Relaxed surfaces of Mg3Be13N11 (P63/mmc)

Miller indices refer to the conventional cell with roughly a = 2.9 Å, c = 54.5 Å. A slab's termination, or an adsorbate's site, needn't be the most stable one. Unless it was free, the lattice is the bulk crystal's, which may come from another functional.

A (0001) slab (26 Be, 6 Mg and 22 N atoms), relaxed in PBEsol with the first 44 atoms held:
54
Lattice="2.889 0 0 -1.4445 2.502 0 0 0 67.3704" pbc="T T F"
Be 0 1.668 12.277
N 1.445 0.834 12.735
Mg 0 0 14.191
N 0 1.668 15.565
Be 1.445 0.834 16.131
Be 0 1.668 17.572
N 1.445 0.834 17.816
Be 1.445 0.834 19.462
N 0 1.668 20.264
Be 0 0 20.983
N 0 0 22.651
Be 0 1.668 22.651
Be 0 0 24.32
N 0 1.668 25.039
Be 1.445 0.834 25.841
N 1.445 0.834 27.486
Be 0 1.668 27.73
Be 1.445 0.834 29.172
N 0 1.668 29.738
Mg 0 0 31.112
N 1.445 0.834 32.568
Be 0 1.668 33.026
Be 1.445 0.834 34.345
N 0 1.668 34.832
Mg 0 0 36.244
N 1.445 0.834 37.655
Be 0 1.668 38.143
Be 1.445 0.834 39.462
N 0 1.668 39.92
Mg 0 0 41.376
N 1.445 0.834 42.75
Be 0 1.668 43.316
Be 1.445 0.834 44.757
N 0 1.668 45.001
Be 0 1.668 46.647
N 1.445 0.834 47.449
Be 0 0 48.167
N 0 0 49.836
Be 1.445 0.834 49.836
Be 0 0 51.505
N 1.445 0.834 52.224
Be 0 1.668 53.025
N 0 1.668 54.671
Be 1.445 0.834 54.915
Be 0 1.668 7.248
N 1.445 0.834 7.591
Mg 0 0 9.059
N 0 1.668 10.471
Be 1.445 0.834 10.958
Be 0 1.668 56.355
N 1.445 0.834 56.919
Mg 0 0 58.306
N 0 1.668 59.806
Be 1.445 0.834 60.144

A (0001) slab (26 Be, 6 Mg and 22 N atoms), relaxed in PBEsol with the first 44 atoms held:
54
Lattice="2.889 0 0 -1.4445 2.502 0 0 0 67.2483" pbc="T T F"
Be 0 1.668 12.333
N 1.445 0.834 12.82
Mg 0 0 14.232
N 0 1.668 15.644
Be 1.445 0.834 16.131
Be 0 1.668 17.45
N 1.445 0.834 17.908
Mg 0 0 19.364
N 0 1.668 20.738
Be 1.445 0.834 21.304
Be 0 1.668 22.745
N 1.445 0.834 22.989
Be 1.445 0.834 24.635
N 0 1.668 25.437
Be 0 0 26.156
N 0 0 27.824
Be 0 1.668 27.824
Be 0 0 29.493
N 0 1.668 30.212
Be 1.445 0.834 31.014
N 1.445 0.834 32.659
Be 0 1.668 32.903
Be 1.445 0.834 34.345
N 0 1.668 34.911
Mg 0 0 36.285
N 1.445 0.834 37.741
Be 0 1.668 38.199
Be 1.445 0.834 39.518
N 0 1.668 40.005
Mg 0 0 41.417
N 1.445 0.834 42.828
Be 0 1.668 43.316
Be 1.445 0.834 44.635
N 0 1.668 45.093
Mg 0 0 46.549
N 1.445 0.834 47.923
Be 0 1.668 48.489
Be 1.445 0.834 49.93
N 0 1.668 50.174
Be 0 1.668 51.82
N 1.445 0.834 52.622
Be 0 0 53.34
N 0 0 55.009
Be 1.445 0.834 55.009
Be 0 1.668 7.319
N 1.445 0.834 7.663
Mg 0 0 9.128
N 0 1.668 10.546
Be 1.445 0.834 11.024
Be 0 0 56.679
N 1.445 0.834 57.389
Be 0 1.668 58.206
N 0 1.668 59.865
Be 1.445 0.834 60.046
